Relaxed surfaces of CaAs3Ga2Al (R3m)

Miller indices refer to the conventional cell with roughly a = 4.0 Å, c = 34.4 Å. A slab's termination, or an adsorbate's site, needn't be the most stable one. Unless it was free, the lattice is the bulk crystal's, which may come from another functional.

A (11-20) slab with N added as an adsorbate (4 Al, 12 As, 4 Ca, 8 Ga and 1 N atoms), relaxed in RPBE with the first 14 atoms held:
29
Lattice="7.0554 0 0 2.3518 11.8735 0 0 0 21.1301" pbc="T T F"
As 6.91 6.389 5.898
As 4.86 1.908 6.104
As 4.642 9.921 6.206
Ca 0.05 0.029 6.44
Ga 2.831 3.164 6.616
Ga 2.03 5.572 6.698
Al 6.644 8.658 6.77
Ca 3.571 0.075 8.111
Ga 5.925 3.036 8.108
Ga 5.91 5.554 8.133
Al 3.557 8.994 8.208
As 1.247 2.005 8.292
As 8.219 9.878 8.271
As 3.554 6.516 8.411
As 4.85 9.983 10.072
As 7.072 6.498 10.205
As 4.729 1.98 10.333
Al 7.113 8.992 10.43
Ga 2.374 3.037 10.485
Ga 2.381 5.603 10.516
Ca 2.342 11.804 10.84
N 4.007 10.31 11.761
Ga 6.228 3.246 11.925
Ga 5.48 5.673 11.923
Al 2.961 8.904 12.266
Ca 5.638 11.808 12.316
As 1.244 2.143 12.543
As 7.788 9.789 12.63
As 3.314 6.491 12.724

A (11-20) slab with N added as an adsorbate (4 Al, 12 As, 4 Ca, 8 Ga and 1 N atoms), relaxed in RPBE with the first 14 atoms held:
29
Lattice="7.0554 0 0 2.3518 11.8735 0 0 0 21.1301" pbc="T T F"
As 6.91 6.389 5.898
As 4.86 1.908 6.104
As 4.642 9.921 6.206
Ca 0.05 0.029 6.44
Ga 2.831 3.164 6.616
Ga 2.03 5.572 6.698
Al 6.644 8.658 6.77
Ca 3.571 0.075 8.111
Ga 5.925 3.036 8.108
Ga 5.91 5.554 8.133
Al 3.557 8.994 8.208
As 1.247 2.005 8.292
As 8.219 9.878 8.271
As 3.554 6.516 8.411
As 4.609 2.058 10.075
As 7.059 6.484 10.219
Al 7.109 8.979 10.429
As 4.738 9.901 10.357
Ga 2.344 3.053 10.541
Ga 2.361 5.607 10.489
Ca 0.146 0.157 10.852
N 5.483 1.563 11.68
Al 3.201 8.59 11.809
Ga 5.582 5.384 11.89
Ca 3.863 0.102 12.315
Ga 6.519 3.033 12.353
As 8.235 9.751 12.459
As 1.691 2.084 12.732
As 3.437 6.318 12.689

A (11-20) slab with N added as an adsorbate (4 Al, 12 As, 4 Ca, 8 Ga and 1 N atoms), relaxed in RPBE with the first 14 atoms held:
29
Lattice="7.0554 0 0 2.3518 11.8735 0 0 0 21.1301" pbc="T T F"
As 6.91 6.389 5.898
As 4.86 1.908 6.104
As 4.642 9.921 6.206
Ca 0.05 0.029 6.44
Ga 2.831 3.164 6.616
Ga 2.03 5.572 6.698
Al 6.644 8.658 6.77
Ca 3.571 0.075 8.111
Ga 5.925 3.036 8.108
Ga 5.91 5.554 8.133
Al 3.557 8.994 8.208
As 1.247 2.005 8.292
As 8.219 9.878 8.271
As 3.554 6.516 8.411
As 4.766 10.116 10.079
As 4.716 1.967 10.332
As 7.045 6.507 10.284
Ca 9.332 11.824 10.413
Ga 2.352 2.996 10.48
Ga 2.364 5.568 10.503
Al 6.802 8.821 11.222
Ga 5.522 5.44 11.95
Ga 6.299 3.045 11.978
N 5.141 9.411 11.953
Al 3.456 8.651 12.171
Ca 5.849 11.68 12.321
As 1.286 1.835 12.447
As 8.465 9.949 12.61
As 3.348 6.25 12.739

A (11-20) slab with N added as an adsorbate (4 Al, 12 As, 4 Ca, 8 Ga and 1 N atoms, net moment 1 μB), relaxed in RPBE with the first 14 atoms held:
29
Lattice="7.0554 0 0 2.3518 11.8735 0 0 0 21.1301" pbc="T T F"
As 6.91 6.389 5.898
As 4.86 1.908 6.104
As 4.642 9.921 6.206
Ca 0.05 0.029 6.44
Ga 2.831 3.164 6.616
Ga 2.03 5.572 6.698
Al 6.644 8.658 6.77
Ca 3.571 0.075 8.111
Ga 5.925 3.036 8.108
Ga 5.91 5.554 8.133
Al 3.557 8.994 8.208
As 1.247 2.005 8.292
As 8.219 9.878 8.271
As 3.554 6.516 8.411
As 7.079 6.501 10.213
As 4.771 1.97 10.337
Al 7.053 8.986 10.443
As 4.654 9.86 10.358
Ca 0.044 0.061 10.506
Ga 2.405 5.607 10.5
Ga 2.442 3.065 10.581
Al 3.006 8.671 11.84
N 3.02 6.823 11.908
Ga 6.38 3.069 11.958
Ga 5.913 5.523 12.179
Ca 5.9 11.848 12.197
As 8.123 9.967 12.446
As 1.354 1.872 12.532
As 4.171 6.864 13.379

A (11-20) slab with N added as an adsorbate (4 Al, 12 As, 4 Ca, 8 Ga and 1 N atoms, net moment 0.7 μB), relaxed in RPBE with the first 14 atoms held:
29
Lattice="7.0554 0 0 2.3518 11.8735 0 0 0 21.1301" pbc="T T F"
As 6.91 6.389 5.898
As 4.86 1.908 6.104
As 4.642 9.921 6.206
Ca 0.05 0.029 6.44
Ga 2.831 3.164 6.616
Ga 2.03 5.572 6.698
Al 6.644 8.658 6.77
Ca 3.571 0.075 8.111
Ga 5.925 3.036 8.108
Ga 5.91 5.554 8.133
Al 3.557 8.994 8.208
As 1.247 2.005 8.292
As 8.219 9.878 8.271
As 3.554 6.516 8.411
As 6.938 6.726 10.168
As 4.69 10.027 10.331
As 4.937 2.094 10.354
Al 7.054 9.147 10.423
Ca 0.037 0.085 10.492
Ga 2.518 2.514 10.629
Ga 2.235 5.923 10.591
N 1.65 4.156 10.922
Al 3.22 8.768 11.88
Ga 5.644 5.646 12.014
Ga 7.241 3.66 12.079
Ca 3.808 0.114 12.267
As 8.21 9.925 12.448
As 1.342 1.545 12.738
As 3.46 6.526 12.783

A (11-20) slab (4 Al, 12 As, 4 Ca and 8 Ga atoms), relaxed in RPBE with the first 14 atoms held:
28
Lattice="7.0554 0 0 2.3518 11.8735 0 0 0 21.1301" pbc="T T F"
As 6.91 6.389 5.898
As 4.86 1.908 6.104
As 4.642 9.921 6.206
Ca 0.05 0.029 6.44
Ga 2.831 3.164 6.616
Ga 2.03 5.572 6.698
Al 6.644 8.658 6.77
Ca 3.571 0.075 8.111
Ga 5.925 3.036 8.108
Ga 5.91 5.554 8.133
Al 3.557 8.994 8.208
As 1.247 2.005 8.292
As 8.219 9.878 8.271
As 3.554 6.516 8.411
As 7.082 6.515 10.22
As 4.777 2.002 10.339
Al 7.086 8.996 10.427
As 4.689 9.88 10.359
Ca 0.045 0.073 10.52
Ga 2.397 3.034 10.518
Ga 2.384 5.552 10.502
Ga 5.555 5.573 11.931
Al 3.116 8.662 11.863
Ga 6.355 3.163 12.014
Ca 3.574 0.031 12.193
As 8.17 9.923 12.428
As 1.335 1.911 12.525
As 3.385 6.394 12.734
